Relaxed crystal structures

Li2HfTeO6 (R3), relaxed in r2SCAN:
{"group": "R3", "cell": {"a": 5.154, "c": 13.817}, "sites": [["Li", "3a", 0, 0, 0], ["Li", "3a", 0, 0, 0.4906], ["Hf", "3a", 0, 0, 0.2147], ["Te", "3a", 0, 0, 0.7109], ["O", "9b", 0.0045, 0.3751, 0.4521], ["O", "9b", 0.0482, 0.689, 0.292]]}
